Relaxed structures: Fm-3m NbN(100) on Pbca ZnSb(001)

10 cells of NbN(100) on 2 of ZnSb(001), with [011] along [100]; the film is strained by −0.5% and −1.2% in the plane and +0.6% along its normal. The learned potential PET-MAD placed the film on the substrate, for up to three pairs of terminations. DFT then relaxed up to 6 Å on each side of the interface, with the rest of the substrate held and the rest of the film rigid, and the same atoms of each slab alone.

The interface (60 N, 60 Nb, 48 Sb and 48 Zn atoms), relaxed in r2SCAN+rVV10:
216
Lattice="6.194 0 0 0 15.383 0 0 0 50.4" pbc="T T F"
Sb 5.323 0.52 7.17
Sb 3.958 4.362 7.166
Sb 5.323 8.212 7.17
Sb 3.958 12.053 7.166
Zn 5.973 2.819 8.131
Zn 3.3 6.662 8.109
Zn 5.973 10.511 8.131
Zn 3.3 14.353 8.109
Sb 2.211 3.234 9.076
Sb 0.875 7.08 9.076
Sb 2.211 10.926 9.076
Sb 0.875 14.771 9.076
Zn 3.727 1.141 9.34
Zn 5.531 5.002 9.344
Zn 3.727 8.832 9.34
Zn 5.531 12.693 9.344
Zn 0.305 0.861 11.183
Zn 2.79 4.704 11.182
Zn 0.305 8.552 11.183
Zn 2.79 12.395 11.182
Sb 5.266 3.227 11.342
Sb 4.025 7.071 11.341
Sb 5.266 10.919 11.342
Sb 4.025 14.762 11.341
Sb 2.216 0.639 13.106
Sb 0.881 4.485 13.106
Sb 2.216 8.331 13.106
Sb 0.881 12.177 13.106
Zn 3.338 3.038 13.244
Zn 5.953 6.884 13.244
Zn 3.338 10.729 13.244
Zn 5.953 14.575 13.244
Zn 0.241 3.038 15.245
Zn 2.856 6.884 15.245
Zn 0.241 10.729 15.245
Zn 2.856 14.575 15.245
Sb 5.313 0.639 15.383
Sb 3.978 4.485 15.383
Sb 5.313 8.331 15.383
Sb 3.978 12.177 15.383
Sb 2.216 3.206 17.155
Sb 0.881 7.052 17.155
Sb 2.216 10.898 17.155
Sb 0.881 14.744 17.155
Zn 3.338 0.808 17.293
Zn 5.953 4.654 17.293
Zn 3.338 8.499 17.293
Zn 5.953 12.345 17.293
Zn 0.241 0.808 19.294
Zn 2.856 4.654 19.294
Zn 0.241 8.499 19.294
Zn 2.856 12.345 19.294
Sb 5.313 3.206 19.432
Sb 3.978 7.052 19.432
Sb 5.313 10.898 19.432
Sb 3.978 14.744 19.432
Sb 2.216 0.639 21.203
Sb 0.881 4.485 21.203
Sb 2.216 8.331 21.203
Sb 0.881 12.177 21.203
Zn 3.338 3.038 21.341
Zn 5.953 6.884 21.341
Zn 3.338 10.729 21.341
Zn 5.953 14.575 21.341
Zn 0.241 3.038 23.342
Zn 2.856 6.884 23.342
Zn 0.241 10.729 23.342
Zn 2.856 14.575 23.342
Sb 5.313 0.639 23.48
Sb 3.978 4.485 23.48
Sb 5.313 8.331 23.48
Sb 3.978 12.177 23.48
Sb 2.209 3.175 25.23
Sb 0.864 6.974 25.207
Sb 2.218 10.912 25.244
Sb 0.874 14.779 25.279
Zn 3.327 0.812 25.376
Zn 3.286 8.511 25.355
Zn 5.957 12.379 25.39
Zn 5.9 4.562 25.509
Zn 3.021 4.642 27.249
Zn 0.188 8.46 27.27
Zn 2.956 12.51 27.261
Sb 3.999 7.054 27.421
Zn 0.237 0.816 27.457
Sb 5.464 10.902 27.555
Sb 4.014 14.882 27.571
Sb 5.399 3.217 27.873
Zn 3.202 10.522 28.841
Sb 1.106 4.954 29.104
Sb 2.09 8.251 29.116
Sb 2.098 0.585 29.337
Sb 1.137 12.171 29.257
Zn 3.17 3.154 29.501
Zn 5.707 7.158 29.52
Zn 5.928 14.437 29.488
N 3.704 3.602 31.601
N 3.776 9.773 31.723
N 3.685 12.863 31.744
N 3.579 6.612 31.845
N 3.868 0.541 31.867
N 0.572 3.516 31.933
Nb 2.027 4.992 32.03
Nb 5.142 5.224 32.044
Nb 2.272 8.244 32.039
Nb 5.175 8.16 32.042
Nb 2.28 1.946 32.084
N 0.63 9.764 32.091
Nb 2.252 11.323 32.059
Nb 5.206 11.319 32.133
Nb 5.178 14.305 32.084
Nb 2.259 14.492 32.096
N 0.605 0.534 32.233
Nb 5.253 2.135 32.154
N 0.642 6.664 32.169
N 0.615 12.857 32.241
Nb 3.684 3.605 33.983
Nb 3.871 6.672 34.031
Nb 3.606 9.733 34.031
Nb 3.6 0.509 34.107
Nb 0.645 3.643 34.126
Nb 3.792 12.814 34.075
N 5.25 2.033 34.244
Nb 0.722 9.678 34.208
N 5.279 11.177 34.235
N 2.141 11.356 34.241
N 2.114 2.094 34.279
N 5.29 5.093 34.251
N 2.228 5.199 34.261
Nb 0.651 6.68 34.273
N 2.237 8.099 34.272
N 5.287 8.28 34.255
Nb 0.503 12.879 34.347
N 2.171 14.242 34.278
N 5.217 14.459 34.282
Nb 0.655 0.444 34.352
N 3.558 3.684 36.281
N 3.627 9.64 36.327
N 3.752 0.454 36.402
N 0.65 3.6 36.41
N 3.771 6.666 36.364
N 3.763 12.93 36.388
N 0.579 0.715 36.499
Nb 2.28 2.069 36.528
Nb 5.127 2.19 36.546
Nb 5.155 4.988 36.542
Nb 2.065 5.317 36.483
N 0.368 6.644 36.477
Nb 2.059 8.026 36.502
Nb 5.197 8.298 36.509
N 0.684 9.766 36.45
Nb 5.188 11.199 36.505
Nb 2.383 11.282 36.532
N 0.685 12.665 36.509
Nb 2.057 14.419 36.48
Nb 5.46 14.363 36.493
Nb 0.638 0.514 38.65
Nb 3.735 0.514 38.65
N 2.186 2.053 38.65
N 5.283 2.053 38.65
Nb 0.638 3.591 38.65
Nb 3.735 3.591 38.65
N 2.186 5.129 38.65
N 5.283 5.129 38.65
Nb 0.638 6.668 38.65
Nb 3.735 6.668 38.65
N 2.186 8.206 38.65
N 5.283 8.206 38.65
Nb 0.638 9.744 38.65
Nb 3.735 9.744 38.65
N 2.186 11.283 38.65
N 5.283 11.283 38.65
Nb 0.638 12.821 38.65
Nb 3.735 12.821 38.65
N 2.186 14.359 38.65
N 5.283 14.359 38.65
N 0.638 0.515 40.819
N 3.735 0.515 40.819
N 0.638 3.591 40.819
N 3.735 3.591 40.819
N 0.638 6.668 40.819
N 3.735 6.668 40.819
N 0.638 9.744 40.819
N 3.735 9.744 40.819
N 0.638 12.821 40.819
N 3.735 12.821 40.819
Nb 2.187 2.053 41.02
Nb 5.284 2.053 41.02
Nb 2.187 5.129 41.02
Nb 5.284 5.129 41.02
Nb 2.187 8.206 41.02
Nb 5.284 8.206 41.02
Nb 2.187 11.283 41.02
Nb 5.284 11.283 41.02
Nb 2.187 14.359 41.02
Nb 5.284 14.359 41.02
Nb 0.644 0.512 42.945
Nb 3.741 0.512 42.945
Nb 0.644 3.589 42.945
Nb 3.741 3.589 42.945
Nb 0.644 6.666 42.945
Nb 3.741 6.666 42.945
Nb 0.644 9.742 42.945
Nb 3.741 9.742 42.945
Nb 0.644 12.819 42.945
Nb 3.741 12.819 42.945
N 2.194 2.052 43.227
N 5.291 2.052 43.227
N 2.194 5.128 43.227
N 5.291 5.128 43.227
N 2.194 8.205 43.227
N 5.291 8.205 43.227
N 2.194 11.282 43.227
N 5.291 11.282 43.227
N 2.194 14.358 43.227
N 5.291 14.358 43.227

The strained slab of Fm-3m NbN(100) alone (60 N and 60 Nb atoms), relaxed in r2SCAN+rVV10:
120
Lattice="6.194 0 0 0 15.383 0 0 0 25.6" pbc="T T F"
N 0.497 0.26 7.081
N 3.614 0.289 7.086
N 3.612 3.336 7.083
N 0.496 3.365 7.08
N 0.536 6.422 7.087
N 3.594 6.438 7.072
N 0.505 9.504 7.053
N 3.637 9.504 7.065
N 0.538 12.587 7.088
N 3.596 12.569 7.071
Nb 2.032 1.813 7.446
Nb 5.164 1.813 7.417
Nb 2.069 4.864 7.422
Nb 5.141 4.912 7.436
Nb 2.076 7.995 7.419
Nb 5.178 7.952 7.421
Nb 2.078 11.013 7.419
Nb 5.18 11.056 7.421
Nb 2.072 14.143 7.424
Nb 5.143 14.096 7.436
Nb 3.651 0.167 9.39
Nb 0.637 0.399 9.404
Nb 0.638 3.224 9.404
Nb 3.649 3.454 9.387
Nb 3.718 6.361 9.409
Nb 0.389 6.46 9.371
Nb 0.603 9.502 9.405
Nb 3.421 9.502 9.363
Nb 0.39 12.544 9.372
Nb 3.717 12.645 9.409
N 5.141 1.811 9.504
N 2.029 4.939 9.514
N 2.057 7.828 9.522
N 5.112 8.075 9.518
N 5.111 10.931 9.518
N 2.058 11.176 9.522
N 2.028 14.066 9.515
N 2.268 1.81 9.575
N 5.28 4.794 9.557
N 5.282 14.21 9.558
N 3.647 0.139 11.642
N 0.607 0.368 11.647
N 0.607 3.254 11.648
N 3.644 3.482 11.639
N 0.409 6.514 11.614
N 0.584 9.5 11.648
N 3.426 9.502 11.6
N 0.414 12.488 11.614
N 3.693 6.391 11.651
N 3.695 12.612 11.651
Nb 2.308 1.81 11.81
Nb 5.099 1.812 11.789
Nb 5.319 4.851 11.802
Nb 1.987 4.991 11.794
Nb 2.045 7.843 11.797
Nb 5.068 8.125 11.798
Nb 5.073 10.876 11.798
Nb 2.047 11.159 11.796
Nb 1.991 14.015 11.792
Nb 5.327 14.15 11.803
Nb 0.556 0.273 13.913
Nb 3.653 0.273 13.913
N 2.104 1.811 13.913
N 5.201 1.811 13.913
Nb 0.556 3.349 13.913
Nb 3.653 3.349 13.913
N 2.104 4.888 13.913
N 5.201 4.888 13.913
Nb 0.556 6.426 13.913
Nb 3.653 6.426 13.913
N 2.104 7.964 13.913
N 5.201 7.964 13.913
Nb 0.556 9.503 13.913
Nb 3.653 9.503 13.913
N 2.104 11.041 13.913
N 5.201 11.041 13.913
Nb 0.556 12.579 13.913
Nb 3.653 12.579 13.913
N 2.104 14.118 13.913
N 5.201 14.118 13.913
N 0.556 0.273 16.082
N 3.653 0.273 16.082
N 0.556 3.35 16.082
N 3.653 3.35 16.082
N 0.556 6.426 16.082
N 3.653 6.426 16.082
N 0.556 9.503 16.082
N 3.653 9.503 16.082
N 0.556 12.579 16.082
N 3.653 12.579 16.082
Nb 2.104 1.811 16.283
Nb 5.201 1.811 16.283
Nb 2.104 4.888 16.283
Nb 5.201 4.888 16.283
Nb 2.104 7.964 16.283
Nb 5.201 7.964 16.283
Nb 2.104 11.041 16.283
Nb 5.201 11.041 16.283
Nb 2.104 14.118 16.283
Nb 5.201 14.118 16.283
Nb 0.562 0.271 18.208
Nb 3.659 0.271 18.208
Nb 0.562 3.347 18.208
Nb 3.659 3.347 18.208
Nb 0.562 6.424 18.208
Nb 3.659 6.424 18.208
Nb 0.562 9.501 18.208
Nb 3.659 9.501 18.208
Nb 0.562 12.577 18.208
Nb 3.659 12.577 18.208
N 2.112 1.81 18.49
N 5.209 1.81 18.49
N 2.112 4.887 18.49
N 5.209 4.887 18.49
N 2.112 7.963 18.49
N 5.209 7.963 18.49
N 2.112 11.04 18.49
N 5.209 11.04 18.49
N 2.112 14.117 18.49
N 5.209 14.117 18.49
